Relaxed structures from a DFT study of Zr on Ag's site at the intrinsic stacking fault on (111) in Ag (Fm-3m)

They can include metastable forms, forms that only their symmetry keeps from distorting, and reference structures, such as a clean host or a free molecule. Many lattices were held, and may come from another functional. Learned potentials proposed many of the starting structures, and made any amorphous part.

A periodic cell with the fault and a point defect at one site (131 Ag and 1 Zr atoms), relaxed in r2SCAN:
132
Lattice="8.7106 -5.0291 0 0 10.0582 0 0 0 26.1051" pbc="T T T"
Ag 5.809 -3.354 2.354
Ag 1.452 -0.838 2.358
Ag 4.352 -0.836 2.352
Ag 7.26 -0.839 2.354
Ag 0 1.676 2.358
Ag 2.904 1.676 2.358
Ag 5.806 1.675 2.354
Ag 1.452 4.187 2.352
Ag 4.354 4.19 2.354
Ag 7.262 4.193 2.352
Ag 0 6.707 2.354
Ag 2.904 6.707 2.354
Ag 7.257 -4.191 4.727
Ag 5.802 -1.673 4.717
Ag 8.709 -1.675 4.727
Ag 1.452 0.838 4.723
Ag 4.357 0.838 4.727
Ag 7.259 0.838 4.723
Ag 2.905 3.354 4.727
Ag 5.812 3.356 4.717
Ag 1.452 5.861 4.717
Ag 4.355 5.867 4.723
Ag -0.001 8.38 4.727
Ag 2.904 8.38 4.727
Ag 4.352 -2.512 7.099
Ag 7.248 -2.508 7.083
Ag 2.905 -0.001 7.089
Ag 5.804 0.002 7.099
Ag 1.452 2.517 7.089
Ag 4.366 2.521 7.083
Ag 7.262 2.517 7.099
Ag 0 5.025 7.099
Ag 2.903 5.025 7.099
Ag 5.811 5.031 7.099
Ag 8.709 5.028 7.089
Ag 1.452 7.531 7.083
Ag 8.699 -3.346 9.447
Ag 2.915 1.683 9.447
Ag 1.452 9.206 9.447
Ag 5.797 -3.343 9.465
Ag 4.343 -0.831 9.479
Ag 7.246 -0.834 9.465
Ag 5.817 1.686 9.465
Ag 1.452 4.176 9.479
Ag 4.368 4.195 9.465
Ag 7.271 4.198 9.479
Ag 0.003 6.692 9.465
Ag 2.9 6.692 9.465
Zr 1.452 0.838 11.85
Ag 5.799 -1.672 11.852
Ag 8.69 -1.663 11.851
Ag 4.378 0.849 11.851
Ag 7.259 0.838 11.851
Ag 8.709 3.328 11.851
Ag 2.924 3.366 11.851
Ag 5.815 3.357 11.852
Ag 1.452 5.858 11.852
Ag 4.355 5.867 11.851
Ag 7.237 5.878 11.851
Ag 2.905 8.357 11.851
Ag 5.798 -3.345 14.24
Ag 4.342 -0.831 14.23
Ag 7.247 -0.834 14.24
Ag 5.816 1.684 14.24
Ag 1.452 4.176 14.23
Ag 4.367 4.195 14.24
Ag 7.272 4.199 14.23
Ag 0.002 6.694 14.24
Ag 2.901 6.694 14.24
Ag 8.7 -3.346 14.258
Ag 2.915 1.683 14.258
Ag 1.452 9.207 14.258
Ag 5.804 -1.675 16.606
Ag 8.707 -1.67 16.625
Ag 1.452 0.838 16.618
Ag 4.362 0.838 16.625
Ag 7.259 0.838 16.609
Ag 8.707 3.347 16.625
Ag 2.907 3.359 16.625
Ag 5.81 3.355 16.606
Ag 1.452 5.864 16.606
Ag 4.355 5.867 16.609
Ag 7.252 5.867 16.625
Ag 2.907 8.376 16.625
Ag 4.36 -2.516 18.986
Ag 7.257 -2.514 18.985
Ag 0 0 18.984
Ag 2.903 0 18.984
Ag 5.811 -0.003 18.986
Ag 1.452 2.514 18.984
Ag 4.357 2.515 18.985
Ag 7.254 2.513 18.986
Ag 0.001 5.034 18.986
Ag 2.903 5.034 18.986
Ag 5.803 5.026 18.986
Ag 1.452 7.542 18.985
Ag 1.452 -0.839 21.353
Ag 4.354 -0.837 21.351
Ag 7.262 -0.838 21.355
Ag -0.001 1.677 21.353
Ag 2.904 1.677 21.353
Ag 5.805 1.674 21.355
Ag 8.709 1.679 21.355
Ag 1.452 4.189 21.351
Ag 4.352 4.191 21.355
Ag 7.26 4.192 21.351
Ag 2.905 6.708 21.355
Ag 5.809 6.703 21.355
Ag 7.26 -4.192 23.724
Ag 2.904 -1.675 23.724
Ag 5.807 -1.676 23.721
Ag 1.452 0.838 23.716
Ag 4.355 0.837 23.724
Ag 7.259 0.838 23.724
Ag 0.001 3.353 23.724
Ag 2.902 3.353 23.724
Ag 5.807 3.353 23.721
Ag 1.452 5.867 23.721
Ag 4.355 5.867 23.724
Ag -0.001 8.383 23.724
Ag 4.356 -2.514 26.092
Ag 7.26 -2.515 26.09
Ag 0.003 0.002 26.09
Ag 2.9 0.002 26.09
Ag 5.807 -0.001 26.092
Ag 1.452 2.511 26.09
Ag 4.354 2.514 26.09
Ag 7.259 2.515 26.092
Ag 0.001 5.029 26.092
Ag 2.903 5.029 26.092
Ag 5.808 5.028 26.092
Ag 1.452 7.545 26.09

A periodic cell with the fault and a point defect at one site (131 Ag and 1 Zr atoms), relaxed in r2SCAN:
132
Lattice="8.7106 -5.0291 0 0 10.0582 0 0 0 26.1051" pbc="T T T"
Ag 7.253 -0.835 2.345
Ag 7.265 4.195 2.345
Ag 2.904 6.698 2.345
Ag 5.807 -3.353 2.351
Ag 8.709 -3.352 2.356
Ag 4.356 -0.84 2.356
Ag 2.904 1.676 2.352
Ag 5.809 1.677 2.356
Ag 1.451 4.192 2.356
Ag 4.357 4.192 2.356
Ag 0 6.705 2.351
Ag 1.452 9.218 2.356
Ag 7.262 -4.189 4.726
Ag 5.804 -1.675 4.726
Ag 8.699 -1.67 4.712
Ag 1.451 0.838 4.719
Ag 4.356 0.838 4.719
Ag 7.256 0.84 4.726
Ag 2.904 3.353 4.719
Ag 5.818 3.359 4.712
Ag 1.451 5.864 4.726
Ag 4.356 5.864 4.726
Ag 0.003 8.383 4.726
Ag 2.904 8.369 4.712
Ag 7.251 -2.507 7.095
Ag 0.008 0.005 7.103
Ag 2.904 -0.015 7.079
Ag 5.799 0.005 7.103
Ag 8.7 0.004 7.095
Ag 1.438 2.522 7.079
Ag 4.369 2.522 7.079
Ag 7.267 2.522 7.095
Ag 2.904 5.019 7.103
Ag 5.818 5.033 7.095
Ag 1.454 7.533 7.095
Ag 4.353 7.533 7.095
Ag 5.807 -3.353 9.474
Ag 8.69 -3.352 9.475
Ag 4.365 -0.856 9.475
Ag 7.259 -0.838 9.476
Zr 2.904 1.676 9.475
Ag 5.828 1.677 9.475
Ag 1.441 4.208 9.475
Ag 4.366 4.208 9.475
Ag 7.259 4.191 9.476
Ag 0 6.705 9.474
Ag 2.904 6.706 9.476
Ag 1.442 9.202 9.475
Ag 2.904 -1.667 11.856
Ag 5.815 -1.68 11.858
Ag 1.438 0.83 11.872
Ag 4.369 0.83 11.872
Ag 7.266 0.833 11.858
Ag 0.008 3.348 11.856
Ag 5.799 3.348 11.856
Ag 8.703 3.349 11.858
Ag 2.904 3.369 11.872
Ag 1.452 5.876 11.858
Ag 4.355 5.876 11.858
Ag 7.251 5.862 11.858
Ag 5.807 -3.353 14.235
Ag 8.705 -3.351 14.248
Ag 4.356 -0.844 14.248
Ag 7.257 -0.837 14.23
Ag 2.904 1.676 14.232
Ag 5.813 1.678 14.248
Ag 1.447 4.195 14.248
Ag 4.36 4.195 14.248
Ag 7.261 4.192 14.23
Ag 0 6.705 14.235
Ag 2.904 6.703 14.23
Ag 1.451 9.214 14.248
Ag 5.81 -1.678 16.615
Ag 8.706 -1.674 16.612
Ag 1.453 0.839 16.609
Ag 4.354 0.839 16.609
Ag 7.262 0.837 16.615
Ag 2.904 3.351 16.609
Ag 5.812 3.355 16.612
Ag 8.708 3.351 16.615
Ag 1.452 5.871 16.615
Ag 4.355 5.871 16.615
Ag 7.256 5.866 16.615
Ag 2.904 8.376 16.612
Ag 4.356 -2.512 18.985
Ag 7.26 -2.516 18.985
Ag 0.001 0.001 18.978
Ag 2.904 0 18.977
Ag 5.806 0.001 18.978
Ag 1.451 2.515 18.977
Ag 4.356 2.515 18.977
Ag 7.257 2.513 18.985
Ag 0.002 5.029 18.985
Ag 2.904 5.028 18.978
Ag 5.805 5.029 18.985
Ag 1.451 7.546 18.985
Ag 2.904 1.676 21.342
Ag 5.807 -3.353 21.355
Ag 1.452 -0.836 21.352
Ag 4.356 -0.836 21.352
Ag 7.258 -0.838 21.35
Ag 0.002 1.675 21.352
Ag 5.805 1.675 21.352
Ag 1.454 4.19 21.352
Ag 4.353 4.19 21.352
Ag 7.26 4.191 21.35
Ag 0 6.705 21.355
Ag 2.904 6.704 21.35
Ag 7.259 -4.192 23.721
Ag 2.904 -1.675 23.718
Ag 5.808 -1.675 23.721
Ag 1.456 0.841 23.718
Ag 4.351 0.841 23.718
Ag 7.258 0.837 23.721
Ag 2.904 3.348 23.718
Ag 0.001 3.352 23.718
Ag 5.806 3.352 23.718
Ag 1.453 5.867 23.721
Ag 4.354 5.867 23.721
Ag -0.001 8.383 23.721
Ag 4.355 -2.513 26.089
Ag 7.261 -2.515 26.089
Ag 0.004 0.003 26.086
Ag 2.904 -0.001 26.093
Ag 5.803 0.003 26.086
Ag 1.451 2.515 26.093
Ag 4.356 2.515 26.093
Ag 7.257 2.514 26.089
Ag 0.002 5.028 26.089
Ag 2.904 5.024 26.086
Ag 5.805 5.028 26.089
Ag 1.452 7.546 26.089

A periodic cell with the fault and a point defect at one site (131 Ag and 1 Zr atoms), relaxed in r2SCAN:
132
Lattice="8.7106 -5.0291 0 0 10.0582 0 0 0 26.1051" pbc="T T T"
Ag 5.796 -3.346 2.339
Ag 1.452 -0.839 2.347
Ag 0 1.677 2.347
Ag 2.915 1.683 2.339
Ag 7.258 4.19 2.347
Ag 0 6.692 2.339
Ag 4.352 -0.836 2.354
Ag 7.258 -0.842 2.354
Ag 5.811 1.678 2.354
Ag 1.452 4.187 2.354
Ag 4.358 4.193 2.354
Ag 2.9 6.707 2.354
Ag 7.245 -4.183 4.707
Ag 2.895 -1.672 4.73
Ag 5.797 -1.672 4.722
Ag 1.465 0.846 4.707
Ag 4.364 0.845 4.722
Ag 7.261 0.827 4.722
Ag 0 3.343 4.73
Ag 2.914 3.357 4.722
Ag 5.815 3.357 4.73
Ag 1.45 5.856 4.722
Ag 4.347 5.874 4.722
Ag 0 8.366 4.707
Ag 4.355 -2.515 7.103
Ag 7.249 -2.497 7.103
Zr 0 0 7.101
Ag 2.924 0 7.103
Ag 5.807 0 7.103
Ag 1.462 2.532 7.103
Ag 4.355 2.514 7.103
Ag 7.249 2.497 7.103
Ag 0 5.029 7.103
Ag 2.904 5.029 7.103
Ag 5.786 5.029 7.103
Ag 1.462 7.526 7.103
Ag 5.816 -3.358 9.476
Ag 1.465 -0.846 9.497
Ag 4.364 -0.845 9.484
Ag 7.261 -0.827 9.484
Ag 0 1.692 9.497
Ag 2.895 1.671 9.476
Ag 5.797 1.672 9.484
Ag 1.45 4.202 9.484
Ag 4.347 4.184 9.484
Ag 7.245 4.183 9.497
Ag 0 6.716 9.476
Ag 2.914 6.702 9.484
Ag 7.259 -4.191 11.862
Ag 2.914 -1.682 11.87
Ag 5.811 -1.678 11.856
Ag 1.451 0.838 11.862
Ag 4.352 0.835 11.856
Ag 7.258 0.842 11.856
Ag 5.797 3.347 11.87
Ag 0 3.365 11.87
Ag 2.9 3.351 11.856
Ag 1.453 5.871 11.856
Ag 4.358 5.865 11.856
Ag 0 8.382 11.862
Ag 5.804 -3.351 14.236
Ag 1.452 -0.838 14.235
Ag 4.358 -0.837 14.24
Ag 7.256 -0.836 14.24
Ag 0 1.677 14.235
Ag 2.907 1.678 14.236
Ag 5.806 1.673 14.24
Ag 1.454 4.193 14.24
Ag 4.352 4.192 14.24
Ag 7.258 4.191 14.235
Ag 0 6.701 14.236
Ag 2.904 6.702 14.24
Ag 7.258 -4.19 16.606
Ag 2.902 -1.676 16.607
Ag 5.809 -1.677 16.614
Ag 1.452 0.839 16.606
Ag 4.354 0.836 16.614
Ag 7.258 0.84 16.614
Ag 0 3.351 16.607
Ag 2.901 3.352 16.614
Ag 5.808 3.353 16.607
Ag 1.453 5.869 16.614
Ag 4.357 5.865 16.614
Ag 0 8.381 16.606
Ag 4.355 -2.514 18.978
Ag 7.261 -2.515 18.981
Ag 0 0 18.97
Ag 2.902 -0.001 18.981
Ag 5.807 0 18.983
Ag 1.45 2.514 18.981
Ag 4.356 2.515 18.978
Ag 7.259 2.517 18.981
Ag 0 5.029 18.978
Ag 2.904 5.029 18.983
Ag 5.809 5.028 18.981
Ag 1.452 7.546 18.981
Ag 5.808 -3.353 21.346
Ag 1.447 -0.836 21.347
Ag 4.355 -0.839 21.35
Ag 7.26 -0.838 21.35
Ag 0 1.671 21.347
Ag 2.902 1.676 21.346
Ag 5.807 1.677 21.35
Ag 1.451 4.191 21.35
Ag 4.356 4.19 21.35
Ag 7.263 4.193 21.347
Ag 0 6.707 21.346
Ag 2.904 6.707 21.35
Ag 7.258 -4.191 23.721
Ag 2.899 -1.674 23.714
Ag 5.809 -1.677 23.717
Ag 1.452 0.838 23.721
Ag 4.354 0.837 23.717
Ag 7.259 0.84 23.717
Ag 0 3.348 23.714
Ag 2.902 3.352 23.717
Ag 5.812 3.355 23.714
Ag 1.452 5.869 23.717
Ag 4.357 5.866 23.717
Ag 0 8.381 23.721
Ag 4.349 -2.511 26.077
Ag 7.257 -2.513 26.09
Ag 0 0 26.086
Ag 2.905 0.001 26.09
Ag 5.807 0 26.084
Ag 1.453 2.516 26.09
Ag 4.362 2.518 26.077
Ag 7.259 2.513 26.09
Ag 0 5.021 26.077
Ag 2.904 5.029 26.084
Ag 5.805 5.03 26.09
Ag 1.452 7.542 26.09

A periodic cell with the fault and a point defect at one site (131 Ag and 1 Zr atoms), relaxed in r2SCAN:
132
Lattice="8.7106 -5.0291 0 0 10.0582 0 0 0 26.1051" pbc="T T T"
Ag 5.807 -3.353 2.359
Ag 8.689 -3.353 2.359
Ag 4.366 -0.857 2.359
Ag 7.259 -0.838 2.359
Zr 2.904 1.676 2.36
Ag 5.829 1.676 2.359
Ag 1.441 4.21 2.359
Ag 4.366 4.21 2.359
Ag 7.259 4.191 2.359
Ag 0 6.705 2.359
Ag 2.904 6.705 2.359
Ag 1.441 9.201 2.359
Ag 2.904 -1.669 4.733
Ag 5.816 -1.68 4.739
Ag 7.267 0.832 4.739
Ag 0.007 3.349 4.733
Ag 5.8 3.349 4.733
Ag 8.702 3.349 4.739
Ag 1.453 5.877 4.739
Ag 4.354 5.877 4.739
Ag 7.251 5.861 4.739
Ag 1.438 0.83 4.755
Ag 4.369 0.83 4.755
Ag 2.904 3.369 4.755
Ag 4.356 -2.512 7.109
Ag 7.261 -2.516 7.109
Ag 2.904 -0.001 7.115
Ag 5.818 -0.006 7.122
Ag 1.451 2.515 7.115
Ag 4.356 2.515 7.115
Ag 7.257 2.513 7.109
Ag 0.003 5.028 7.109
Ag 2.904 5.041 7.122
Ag 5.804 5.028 7.109
Ag 8.7 5.023 7.122
Ag 1.451 7.546 7.109
Ag 5.807 -3.353 9.485
Ag 8.709 -3.353 9.478
Ag 4.356 -0.839 9.478
Ag 7.264 -0.841 9.489
Ag 2.904 1.676 9.481
Ag 5.808 1.676 9.478
Ag 1.451 4.192 9.478
Ag 4.356 4.192 9.478
Ag 7.254 4.188 9.489
Ag 0 6.705 9.485
Ag 2.904 6.712 9.489
Ag 1.451 9.219 9.478
Ag 7.261 -4.19 11.855
Ag 2.904 -1.672 11.857
Ag 5.805 -1.675 11.855
Ag 1.451 0.838 11.85
Ag 4.356 0.838 11.85
Ag 7.257 0.839 11.855
Ag 0.004 3.351 11.857
Ag 2.904 3.353 11.85
Ag 5.803 3.351 11.857
Ag 1.452 5.865 11.855
Ag 4.355 5.865 11.855
Ag 0.002 8.383 11.855
Ag 5.807 -3.353 14.233
Ag 1.451 -0.836 14.233
Ag 4.356 -0.836 14.233
Ag 7.26 -0.839 14.23
Ag 0.001 1.675 14.233
Ag 2.904 1.676 14.225
Ag 5.806 1.675 14.233
Ag 1.454 4.191 14.233
Ag 4.353 4.191 14.233
Ag 7.258 4.191 14.23
Ag 0 6.705 14.233
Ag 2.904 6.706 14.23
Ag 2.904 -1.675 16.602
Ag 5.808 -1.675 16.605
Ag 1.456 0.84 16.604
Ag 4.351 0.84 16.604
Ag 7.259 0.837 16.605
Ag 2.904 3.348 16.604
Ag 0.001 3.352 16.602
Ag 5.806 3.352 16.602
Ag 8.71 3.354 16.605
Ag 1.453 5.868 16.605
Ag 4.354 5.868 16.605
Ag 7.259 5.866 16.605
Ag 4.355 -2.512 18.973
Ag 7.261 -2.516 18.973
Ag 0.004 0.002 18.971
Ag 2.904 0 18.978
Ag 5.803 0.002 18.971
Ag 1.451 2.515 18.978
Ag 4.356 2.515 18.978
Ag 7.257 2.514 18.973
Ag 0.002 5.028 18.973
Ag 2.904 5.025 18.971
Ag 5.805 5.028 18.973
Ag 1.452 7.546 18.973
Ag 5.807 -3.353 21.34
Ag 8.709 -3.352 21.347
Ag 4.356 -0.84 21.347
Ag 7.253 -0.835 21.335
Ag 2.904 1.676 21.344
Ag 5.809 1.677 21.347
Ag 1.451 4.192 21.347
Ag 4.356 4.192 21.347
Ag 7.264 4.194 21.335
Ag 0 6.705 21.34
Ag 2.904 6.699 21.335
Ag 1.451 9.219 21.347
Ag 7.261 -4.189 23.715
Ag 5.804 -1.675 23.715
Ag 8.7 -1.67 23.702
Ag 1.451 0.838 23.709
Ag 4.356 0.838 23.709
Ag 7.257 0.84 23.715
Ag 2.904 3.354 23.709
Ag 5.818 3.359 23.702
Ag 1.451 5.864 23.715
Ag 4.356 5.864 23.715
Ag 0.003 8.383 23.715
Ag 2.904 8.369 23.702
Ag 7.251 -2.509 26.084
Ag 0.007 0.004 26.09
Ag 2.904 -0.016 26.068
Ag 5.8 0.004 26.09
Ag 8.701 0.004 26.084
Ag 1.438 2.522 26.068
Ag 4.369 2.522 26.068
Ag 7.267 2.52 26.084
Ag 2.904 5.021 26.09
Ag 5.816 5.033 26.084
Ag 1.453 7.534 26.084
Ag 4.354 7.534 26.084

A periodic cell with the fault and a point defect at one site (131 Ag and 1 Zr atoms), relaxed in r2SCAN:
132
Lattice="8.7106 -5.0291 0 0 10.0582 0 0 0 26.1051" pbc="T T T"
Ag 5.814 -3.357 2.362
Ag 1.466 -0.846 2.383
Ag 4.363 -0.844 2.368
Ag 7.26 -0.828 2.368
Ag 0 1.692 2.383
Ag 2.897 1.672 2.362
Ag 5.798 1.672 2.368
Ag 1.451 4.201 2.368
Ag 4.347 4.185 2.368
Ag 7.245 4.183 2.383
Ag 0 6.713 2.362
Ag 2.913 6.701 2.368
Ag 7.258 -4.19 4.743
Ag 5.81 -1.677 4.737
Ag 1.453 0.839 4.743
Ag 4.353 0.836 4.737
Ag 7.258 0.841 4.737
Ag 2.901 3.352 4.737
Ag 1.452 5.87 4.737
Ag 4.358 5.865 4.737
Ag 0 8.38 4.743
Ag 2.914 -1.682 4.75
Ag 5.796 3.347 4.75
Ag 0 3.365 4.75
Ag 4.361 -2.518 7.117
Ag 7.258 -2.513 7.106
Ag 0 0 7.109
Ag 2.905 0 7.106
Ag 5.807 0 7.113
Ag 1.452 2.516 7.106
Ag 4.35 2.511 7.117
Ag 7.258 2.513 7.106
Ag 0 5.035 7.117
Ag 2.904 5.029 7.113
Ag 5.806 5.029 7.106
Ag 1.453 7.542 7.106
Ag 5.811 -3.355 9.482
Ag 1.452 -0.838 9.474
Ag 4.354 -0.837 9.479
Ag 7.259 -0.84 9.479
Ag 0 1.677 9.474
Ag 2.9 1.674 9.482
Ag 5.809 1.677 9.479
Ag 1.452 4.189 9.479
Ag 4.357 4.192 9.479
Ag 7.259 4.191 9.474
Ag 0 6.71 9.482
Ag 2.902 6.706 9.479
Ag 7.262 -4.193 11.852
Ag 2.902 -1.676 11.853
Ag 5.807 -1.677 11.851
Ag 1.449 0.836 11.852
Ag 4.355 0.839 11.851
Ag 7.259 0.838 11.851
Ag 0 3.351 11.853
Ag 2.904 3.352 11.851
Ag 5.808 3.353 11.853
Ag 1.451 5.867 11.851
Ag 4.356 5.868 11.851
Ag 0 8.385 11.852
Ag 5.808 -3.353 14.228
Ag 1.449 -0.836 14.228
Ag 4.355 -0.839 14.229
Ag 7.259 -0.838 14.229
Ag 0 1.673 14.228
Ag 2.902 1.676 14.228
Ag 5.807 1.677 14.229
Ag 1.451 4.191 14.229
Ag 4.356 4.19 14.229
Ag 7.262 4.193 14.228
Ag 0 6.707 14.228
Ag 2.904 6.706 14.229
Ag 7.259 -4.191 16.606
Ag 2.9 -1.674 16.599
Ag 5.809 -1.677 16.601
Ag 1.452 0.838 16.606
Ag 4.354 0.837 16.601
Ag 7.259 0.84 16.601
Ag 0 3.349 16.599
Ag 2.902 3.352 16.601
Ag 5.811 3.355 16.599
Ag 1.452 5.869 16.601
Ag 4.357 5.866 16.601
Ag 0 8.381 16.606
Ag 4.35 -2.511 18.963
Ag 7.258 -2.513 18.975
Ag 0 0 18.972
Ag 2.905 0 18.975
Ag 5.807 0 18.968
Ag 1.453 2.516 18.975
Ag 4.361 2.518 18.963
Ag 7.258 2.513 18.975
Ag 0 5.023 18.963
Ag 2.904 5.029 18.968
Ag 5.806 5.029 18.975
Ag 1.452 7.542 18.975
Ag 5.796 -3.347 21.331
Ag 1.453 -0.839 21.338
Ag 4.353 -0.836 21.344
Ag 7.258 -0.841 21.344
Ag 0 1.678 21.338
Ag 2.914 1.682 21.331
Ag 5.81 1.677 21.344
Ag 1.452 4.188 21.344
Ag 4.358 4.193 21.344
Ag 7.258 4.19 21.338
Ag 0 6.693 21.331
Ag 2.901 6.706 21.344
Ag 7.245 -4.183 23.697
Ag 2.897 -1.672 23.719
Ag 5.798 -1.672 23.712
Ag 1.466 0.846 23.697
Ag 4.363 0.844 23.712
Ag 7.26 0.828 23.712
Ag 0 3.345 23.719
Ag 2.913 3.357 23.712
Ag 5.814 3.357 23.719
Ag 1.451 5.857 23.712
Ag 4.347 5.873 23.712
Ag 0 8.366 23.697
Ag 4.355 -2.515 26.093
Ag 7.248 -2.496 26.093
Zr 0 0 26.093
Ag 2.925 0 26.093
Ag 5.807 0 26.093
Ag 1.463 2.533 26.093
Ag 4.355 2.515 26.093
Ag 7.248 2.496 26.093
Ag 0 5.029 26.093
Ag 2.904 5.029 26.093
Ag 5.785 5.029 26.093
Ag 1.463 7.525 26.093
